Relaxed surfaces of Co2InSn (Fm-3m)

Miller indices refer to the conventional cell with roughly a = 6.2 Å. A slab's termination, or an adsorbate's site, needn't be the most stable one. Unless it was free, the lattice is the bulk crystal's, which may come from another functional.

A (110) slab (10 Co, 5 In and 5 Sn atoms, net moment 10.3 μB), relaxed in r2SCAN:
20
Lattice="4.3934 0 0 0 6.2132 0 0 0 23.1269" pbc="T T F"
In 0 0 6.936
Sn 0 3.107 7.089
Co 2.197 1.559 7.204
Co 2.197 4.654 7.204
Sn 2.197 0 9.344
Co 0 1.545 9.384
In 2.197 3.107 9.366
Co 0 4.668 9.384
In 0 0 11.563
Co 2.197 1.553 11.563
Sn 0 3.107 11.563
Co 2.197 4.66 11.563
Co 0 1.545 13.743
Co 0 4.668 13.743
Sn 2.197 0 13.783
In 2.197 3.107 13.761
Co 2.197 1.559 15.923
Co 2.197 4.654 15.923
Sn 0 3.107 16.038
In 0 0 16.191

A (210) slab (32 Co, 16 In and 16 Sn atoms, net moment 39.9 μB), relaxed in r2SCAN:
64
Lattice="7.6096 0 0 -2.5365 11.3438 0 0 0 25.4546" pbc="T T F"
In 1.791 2.698 6.455
Sn 2.979 5.528 6.519
In -1.519 7.264 7.736
Sn -0.105 10.394 7.754
Co 4.868 4.693 8.32
Co 3.603 1.785 8.363
Co 1.28 1.247 8.603
Co 5.076 9.636 8.597
Co 2.621 3.959 8.679
Co 3.714 6.749 8.68
In -0.16 3.499 8.912
In 2.476 9.078 8.932
Sn 6.296 0.627 9.016
Sn 1.204 6.244 9.222
Co -0.078 8.529 9.844
Co 3.793 0.006 9.88
Co 5.022 2.86 9.884
Co 6.311 5.679 9.955
In -1.302 10.821 10.625
Sn 2.438 2.316 10.712
Sn 5.021 7.933 10.665
In 3.777 5.125 10.76
Co 3.767 10.222 11.219
Co -0.058 1.739 11.277
Co 2.499 7.385 11.348
Co 1.224 4.557 11.354
In 5.09 1.129 11.974
Sn 6.37 3.952 12.047
In -0.003 6.812 12.04
Sn 1.287 9.624 11.95
Co 2.541 0.571 12.684
Co -1.285 9.095 12.669
Co 3.8 3.399 12.771
Co 5.09 6.219 12.786
Sn 7.581 0.018 13.408
In 3.808 8.502 13.415
In 1.252 2.842 13.48
Sn 2.518 5.69 13.504
Co 1.306 7.929 14.107
Co 2.581 10.757 14.1
Co 6.4 2.231 14.178
Co 0.038 5.092 14.235
Sn 3.904 1.655 14.743
In 0.028 10.189 14.695
In 5.107 4.493 14.829
Sn -1.216 7.381 14.789
Co 5.104 9.635 15.5
Co 1.319 1.111 15.57
Co 2.548 3.964 15.574
Co 3.883 6.785 15.611
Sn 2.601 9.07 16.233
Sn 0.045 3.343 16.438
In 6.501 0.471 16.542
In 1.329 6.236 16.523
Co 3.721 0.011 16.775
Co 0.09 8.565 16.775
Co 5.061 2.723 16.852
Co 6.338 5.678 16.858
Co 2.739 2.186 17.092
Co -1.063 10.621 17.134
Sn 3.91 4.92 17.701
In 5.324 8.05 17.719
Sn 0.826 9.786 18.935
In 4.55 1.272 18.999

A (331) slab (32 Co, 16 In and 16 Sn atoms, net moment 36.3 μB), relaxed in r2SCAN:
64
Lattice="8.7869 0 0 2.1967 9.5753 0 0 0 25.7433" pbc="T T F"
Sn 4.385 2.918 7.034
In 6.578 9.268 7.052
In 8.76 0.115 7.612
Co 2.369 1.109 7.74
Co 6.376 1.102 7.731
Co 4.382 8.258 8.196
Co 8.744 8.256 8.269
Sn 2.193 6.621 8.42
Sn 6.571 6.568 8.403
Co 4.409 5.06 8.83
In 6.718 3.505 8.945
In 2.086 3.535 8.972
Co 8.775 5.236 8.988
Co 4.387 1.996 9.571
Co 8.798 2.006 9.676
Sn 2.19 0.527 10.178
Sn 6.605 0.538 10.174
Co 6.577 8.598 10.301
Co 2.211 8.573 10.377
In 4.392 7.042 10.666
In 8.782 7.104 10.738
Co 2.188 5.501 10.982
Co 6.577 5.496 11
Sn 4.392 3.995 11.322
Sn 8.783 4.021 11.383
Co 6.59 2.544 11.811
Co 2.198 2.556 11.79
In 4.382 1.014 12.211
In 8.802 1.009 12.22
Co 4.395 9.036 12.574
Co 8.787 9.065 12.58
Sn 2.208 7.553 12.882
Sn 6.578 7.566 12.861
Co 4.392 6.083 13.169
Co 8.786 6.054 13.163
In 2.208 4.53 13.533
In 6.575 4.534 13.523
Co 8.787 3 13.932
Co 4.392 2.988 13.953
Sn 2.198 1.549 14.421
Sn 6.594 1.523 14.36
Co 0.013 0.047 14.743
Co 4.402 0.042 14.761
In 8.791 8.015 15.005
In 4.395 8.076 15.078
Co 2.209 6.521 15.442
Co 6.576 6.545 15.366
Sn 4.401 5.016 15.565
Sn 8.772 5.006 15.57
Co 6.579 3.538 16.067
Co 2.203 3.547 16.173
Co 6.602 0.308 16.756
In 4.504 2.009 16.771
In 8.659 2.039 16.798
Co 2.181 0.484 16.914
Sn 6.594 8.498 17.324
Sn 2.216 8.551 17.34
Co 4.404 6.861 17.548
Co 8.83 6.863 17.474
Co 4.222 4.434 18.003
Co 9.001 4.441 18.012
In 6.617 5.428 18.132
Sn 2.205 2.625 18.71
In 2.209 5.851 18.691

A (221) slab (40 Co, 20 In and 20 Sn atoms, net moment 48.2 μB), relaxed in r2SCAN:
80
Lattice="8.7869 0 0 0 13.1803 0 0 0 24.6954" pbc="T T F"
In 4.928 0.036 7.193
Sn 6.695 6.644 7.436
Co 4.403 7.918 7.395
In 0.002 0.156 7.456
Co 2.637 1.124 7.504
Sn 2.116 6.635 7.508
Co 2.38 12.021 8.177
In 6.54 3.497 8.323
In 2.15 3.679 8.329
Co 4.472 5.232 8.318
Co 8.702 5.158 8.297
Co 6.771 11.694 8.291
Sn 4.449 10.378 8.444
Sn 0.159 10.32 8.487
Co 4.243 2.162 8.997
Co 2.332 8.9 9.039
Co 6.557 8.937 9.032
Co 8.783 2.335 9.222
In 0.016 7.472 9.614
Sn 6.627 0.77 9.721
Sn 2.09 0.811 9.933
In 4.426 7.385 9.863
Co 6.632 5.813 10.07
Co 2.191 5.864 10.164
Co 4.392 12.505 10.168
Co 8.758 12.453 10.297
In 2.213 10.986 10.746
Sn 4.376 4.314 10.757
Sn 0.013 4.387 10.785
In 6.584 10.975 10.781
Co 6.598 2.931 11.274
Co 0.014 9.539 11.301
Co 4.389 9.542 11.325
Co 2.192 2.961 11.362
In 4.409 1.439 11.828
Sn 2.185 8.066 11.817
Sn 6.621 8.071 11.806
In 8.749 1.473 11.905
Co 0.005 6.621 12.29
Co 4.395 6.602 12.325
Co 6.585 13.15 12.406
Co 2.195 13.168 12.371
In 6.628 5.117 12.79
In 2.181 5.151 12.868
Sn 4.405 11.705 12.878
Sn 8.756 11.699 12.89
Co 4.398 3.629 13.334
Co 8.779 3.66 13.421
Co 2.201 10.228 13.37
Co 6.576 10.231 13.395
Sn 6.577 2.204 13.91
Sn 2.214 2.276 13.938
In 0.006 8.796 13.914
In 4.377 8.785 13.95
Co 6.619 7.317 14.398
Co 4.399 0.726 14.532
Co 2.198 7.265 14.527
Co 8.745 0.777 14.625
Sn 4.5 5.779 14.762
In 2.164 12.386 14.833
Sn 8.75 5.82 14.975
In 6.574 12.298 15.081
Co 6.594 4.255 15.474
Co 2.347 4.428 15.699
Co 0.034 10.834 15.664
Co 4.258 10.87 15.657
Sn 6.431 9.451 16.208
Sn 2.141 9.392 16.252
Co 2.118 1.358 16.377
Co 6.675 1.432 16.399
In 4.44 2.912 16.366
In 0.05 3.094 16.372
Co 8.606 8.076 16.405
Co 4.21 7.749 16.518
Co 3.954 5.466 17.191
In 6.588 6.434 17.239
Sn 4.474 13.135 17.187
Co 2.187 11.853 17.3
Sn 8.682 13.126 17.259
In 1.662 6.554 17.502
